Relaxed surfaces of Hg2SnBiCs3 (P21/m)

Miller indices refer to the conventional cell with roughly a = 7.0 Å, b = 7.5 Å, c = 12.9 Å, beta = 96.5°. A slab's termination, or an adsorbate's site, needn't be the most stable one. Unless it was free, the lattice is the bulk crystal's, which may come from another functional.

A (001) slab (2 Bi, 6 Cs, 4 Hg and 2 Sn atoms), relaxed in r2SCAN:
14
Lattice="6.9444 0 0 0 7.4761 0 0 0 26.9921" pbc="T T F"
Cs 2.323 1.869 8.22
Bi 4.564 5.607 8.287
Hg 5.428 0.09 10.12
Hg 5.428 3.648 10.12
Cs 1.644 5.607 10.884
Sn 6.738 1.869 11.728
Cs 3.17 1.869 13.475
Cs 5.546 5.607 13.517
Sn 1.978 5.607 15.264
Cs 0.127 1.869 16.108
Hg 3.288 3.828 16.872
Hg 3.288 7.386 16.872
Bi 4.152 1.869 18.705
Cs 6.393 5.607 18.772

A (10-3) slab (6 Bi, 18 Cs, 12 Hg and 6 Sn atoms), relaxed in r2SCAN with the first 26 atoms held:
42
Lattice="7.4761 0 0 0 22.8586 0 0 0 29.3506" pbc="T T F"
Bi 1.869 5.776 12.001
Cs 1.869 19.168 12.011
Cs 1.869 0.79 12.07
Cs 1.869 9.902 12.172
Hg 0.124 13.404 12.531
Hg 3.614 13.404 12.531
Hg 3.862 4.012 13.009
Hg 7.352 4.012 13.009
Cs 5.607 7.513 13.367
Bi 5.607 11.64 13.539
Cs 5.607 16.625 13.47
Cs 5.607 21.106 13.529
Sn 5.607 2.075 13.862
Sn 1.869 21.146 15.488
Cs 1.869 2.115 15.822
Bi 1.869 11.581 15.812
Cs 1.869 6.596 15.881
Cs 1.869 15.708 15.983
Hg 0.124 19.209 16.342
Hg 3.614 19.209 16.342
Hg 3.862 9.817 16.82
Hg 7.352 9.817 16.82
Cs 5.607 13.319 17.178
Cs 5.607 4.053 17.34
Bi 5.607 17.445 17.35
Cs 5.607 22.431 17.281
Cs 1.869 17.964 8.058
Bi 1.869 22.575 8.333
Cs 5.607 1.557 9.368
Hg 3.868 20.854 9.362
Hg 7.346 20.854 9.362
Cs 5.607 14.795 9.731
Sn 5.607 18.895 10.144
Sn 1.869 15.324 11.6
Sn 5.607 7.897 17.75
Sn 1.869 4.326 19.206
Cs 1.869 8.426 19.62
Hg 0.13 2.367 19.989
Hg 3.608 2.367 19.989
Cs 1.869 21.664 19.983
Bi 5.607 0.646 21.018
Cs 5.607 5.258 21.292

A (10-2) slab (6 Bi, 18 Cs, 12 Hg and 6 Sn atoms), relaxed in r2SCAN with the first 16 atoms held:
42
Lattice="7.4761 0 0 0 17.4739 0 0 0 31.1701" pbc="T T F"
Cs 5.607 14.826 13.009
Cs 1.869 4.512 13.175
Cs 5.607 1.712 14.044
Bi 1.869 9.392 14.195
Hg 3.862 7.451 14.794
Hg 7.352 7.451 14.794
Sn 5.607 5.375 15.205
Cs 1.869 13.382 15.263
Cs 5.607 10.79 15.908
Sn 1.869 1.323 15.965
Hg 0.124 16.721 16.376
Hg 3.614 16.721 16.376
Bi 5.607 14.779 16.975
Cs 1.869 4.986 17.126
Cs 5.607 2.186 17.995
Cs 1.869 9.346 18.161
Cs 1.869 0.083 8.002
Cs 5.607 13.947 8.95
Bi 1.869 4.487 9.306
Hg 3.862 2.558 9.973
Hg 7.352 2.558 9.973
Sn 5.607 0.452 10.22
Cs 1.869 8.804 10.307
Sn 1.869 13.988 10.788
Cs 5.607 6.036 10.985
Hg 0.132 11.958 11.41
Hg 3.606 11.958 11.41
Bi 5.607 10.011 11.956
Cs 1.869 0.058 12.169
Cs 5.607 6.64 19.001
Bi 1.869 14.161 19.214
Hg 3.87 12.214 19.76
Hg 7.344 12.214 19.76
Cs 1.869 0.662 20.185
Sn 5.607 10.184 20.382
Cs 5.607 15.368 20.863
Sn 1.869 6.246 20.95
Hg 0.124 4.14 21.197
Hg 3.614 4.14 21.197
Bi 5.607 2.211 21.864
Cs 1.869 10.225 22.22
Cs 5.607 6.615 23.168

A (30-4) slab (12 Bi, 36 Cs, 24 Hg and 12 Sn atoms), relaxed in r2SCAN with the first 52 atoms held:
84
Lattice="7.4761 0 0 0 43.9003 0 0 0 30.467" pbc="T T F"
Cs 1.869 24.982 12.145
Bi 5.607 4.095 12.238
Sn 1.869 8.237 12.167
Cs 1.869 33.582 12.237
Cs 1.869 42.435 12.159
Sn 5.607 12.356 12.347
Bi 1.869 16.498 12.276
Cs 5.607 30.911 12.277
Hg 3.862 14.471 12.418
Hg 7.352 14.471 12.418
Cs 5.607 22.058 12.355
Cs 5.607 39.511 12.369
Cs 1.869 11.541 14.129
Cs 1.869 28.993 14.143
Hg 0.124 36.581 14.08
Hg 3.614 36.581 14.08
Cs 1.869 20.141 14.222
Bi 5.607 34.554 14.222
Sn 1.869 38.696 14.152
Bi 1.869 3.056 14.261
Cs 5.607 8.617 14.34
Cs 5.607 17.47 14.261
Sn 5.607 42.814 14.331
Hg 3.862 1.03 14.403
Hg 7.352 1.03 14.403
Cs 5.607 26.07 14.354
Cs 1.869 15.552 16.127
Hg 0.124 23.139 16.065
Hg 3.614 23.139 16.065
Sn 1.869 25.255 16.136
Cs 1.869 41.999 16.113
Cs 5.607 4.028 16.245
Cs 1.869 6.699 16.206
Bi 5.607 21.113 16.206
Bi 1.869 33.515 16.245
Cs 5.607 12.628 16.338
Sn 5.607 29.373 16.315
Cs 5.607 39.076 16.324
Hg 3.862 31.488 16.387
Hg 7.352 31.488 16.387
Hg 0.124 9.698 18.049
Hg 3.614 9.698 18.049
Cs 1.869 2.11 18.112
Sn 1.869 11.813 18.12
Cs 1.869 28.558 18.098
Bi 5.607 7.671 18.191
Bi 1.869 20.073 18.229
Cs 5.607 34.487 18.23
Cs 1.869 37.158 18.19
Sn 5.607 15.931 18.3
Cs 5.607 25.634 18.308
Cs 5.607 43.087 18.322
Cs 5.607 22.794 7.838
Cs 1.869 26.217 7.993
Cs 1.869 17.396 8.613
Sn 1.869 22.372 9.226
Hg 0.104 20.37 9.782
Hg 3.634 20.37 9.782
Cs 1.869 12.048 10.229
Cs 5.607 8.594 10.292
Bi 5.607 18.394 10.317
Sn 5.607 25.822 10.393
Bi 1.869 29.937 10.359
Cs 1.869 3.462 10.489
Hg 3.856 27.909 10.612
Hg 7.358 27.909 10.612
Hg 0.108 6.134 12.289
Hg 3.63 6.134 12.289
Hg 3.846 18.035 18.178
Hg 7.368 18.035 18.178
Hg 0.118 40.16 19.855
Hg 3.62 40.16 19.855
Cs 5.607 20.706 19.978
Bi 1.869 5.775 20.15
Bi 5.607 38.132 20.108
Sn 1.869 42.247 20.074
Cs 5.607 12.121 20.238
Cs 1.869 15.575 20.175
Hg 3.842 3.799 20.685
Hg 7.372 3.799 20.685
Sn 5.607 1.797 21.241
Cs 5.607 6.772 21.854
Cs 5.607 41.852 22.474
Cs 1.869 1.375 22.63
